Relaxed crystal structures

HoB2 (P6/mmm), relaxed in r2SCAN:
{"group": "P6/mmm", "cell": {"a": 3.281, "c": 3.828}, "sites": [["Ho", "1a", 0, 0, 0], ["B", "2d", "1/3", "2/3", 0.5]]}

HoScB4 (Pmmm), relaxed in r2SCAN:
{"group": "Pmmm", "cell": {"a": 3.212, "b": 5.575, "c": 3.687}, "sites": [["Ho", "1a", 0, 0, 0], ["Sc", "1f", 0.5, 0.5, 0], ["B", "2n", 0, 0.3398, 0.5], ["B", "2p", 0.5, 0.1757, 0.5]]}

HoScB4 (Immm), relaxed in r2SCAN:
{"group": "Immm", "cell": {"a": 3.215, "b": 5.57, "c": 7.386}, "sites": [["Ho", "2a", 0, 0, 0], ["Sc", "2c", 0.5, 0.5, 0], ["B", "8l", 0, 0.3336, 0.2485]]}

HoScB4 (Pbam), relaxed in r2SCAN:
{"group": "Pbam", "cell": {"a": 6.088, "b": 11.883, "c": 3.74}, "sites": [["Ho", "4g", 0.1353, 0.1531, 0], ["Sc", "4g", 0.1406, 0.4122, 0], ["B", "4h", 0.2979, 0.3121, 0.5], ["B", "4h", 0.3719, 0.4709, 0.5], ["B", "4h", 0.385, 0.048, 0.5], ["B", "4h", 0.4778, 0.1948, 0.5]]}

HoScB4 (P6/mmm), relaxed in r2SCAN:
{"group": "P6/mmm", "cell": {"a": 3.206, "c": 14.75}, "sites": [["Ho", "2e", 0, 0, 0.1306], ["Sc", "2e", 0, 0, 0.3806], ["B", "2c", "1/3", "2/3", 0], ["B", "4h", "1/3", "2/3", 0.263], ["B", "2d", "1/3", "2/3", 0.5]]}
